Relaxed point defects in Cs4Cd6S9 (P1)

Each is one defect in a periodic cell, named by the atoms that it adds and removes. Nearby atoms may have rearranged, and its site needn't be the most stable one. Unless it was free, the lattice is the bulk crystal's, which may come from another functional.

One Cd vacancy (Cd23Cs16S36), relaxed in r2SCANh:
75
Lattice="-9.4164 6.1589 7.2968 6.4304 12.0098 0.4535 -9.7928 5.811 -7.5003" pbc="T T T"
S -11.427 7.633 -5.26
S -8.325 10.069 -5.194
S -7.781 16.279 -5.077
S -4.448 13.591 -4.94
S -1.383 16.469 -4.853
S -5.674 8.111 -4.828
S -6.511 9.902 -4.147
Cd -12.684 9.268 -3.659
Cd -9.618 15.265 -3.682
Cd -6.786 6.074 -3.569
Cd -9.632 8.311 -3.601
Cd -9.689 11.847 -3.648
Cd -6.384 14.51 -3.626
Cd -6.44 17.906 -3.577
Cd -3.405 8.723 -3.49
Cd -0.018 14.749 -3.365
Cd -3.218 15.465 -3.447
Cd -3.154 12.143 -3.265
S -5.061 4.544 -2.427
S -8.221 13.429 -2.281
S -1.502 7.582 -2.228
S -10.902 10.225 -2.151
S -11.418 16.226 -2.216
S -5.167 16.271 -2.088
S -7.803 19.546 -2.086
S -14.688 13.686 -2.034
S -8.21 7.265 -1.93
S -4.264 10.418 -1.866
S -1.809 13.829 -1.858
Cs -7.801 10.333 -0.271
Cs -11.321 7.331 -0.153
Cs -14.357 10.429 -0.23
Cs -17.831 13.432 -0.179
Cs -1.957 4.626 -0.06
Cs -4.995 7.417 -0.067
Cs -11.072 13.188 -0.147
Cs -8.273 16.433 -0.05
Cs -14.647 16.676 -0.11
Cs -4.877 13.227 0.073
Cs 1.373 13.295 0.097
Cs -11.207 19.353 0.074
Cs 1.561 7.442 0.167
Cs -1.53 10.501 0.219
Cs 4.895 10.556 0.278
Cs -1.98 16.475 0.381
S -5.315 4.037 1.531
S -11.817 15.946 1.689
S -5.318 16.056 1.866
S -10.772 10.418 2.125
S -8.124 13.696 2.311
S -1.21 7.674 2.426
S -7.571 7.774 2.429
S -4.415 10.41 2.421
S -1.731 13.698 2.525
S -7.594 19.778 2.621
S -4.142 5.341 2.666
S -10.518 17.25 2.691
S -4.123 17.324 3.025
Cd -12.672 9.603 3.534
Cd -9.51 8.715 3.711
Cd -9.534 12.057 3.658
Cd -6.237 14.55 3.765
Cd -3.078 8.649 3.874
Cd -6.299 9.59 3.854
Cd -3.054 12.015 3.877
Cd 0.189 14.579 3.909
Cd -9.307 15.399 3.935
Cd -6.244 6.265 3.96
Cd -2.852 15.426 4.15
Cd -6.291 18.257 4.179
S -11.385 7.911 5.206
S -8.175 10.543 5.238
S -4.422 13.735 5.295
S -7.421 16.35 5.372
S -0.969 16.366 5.57
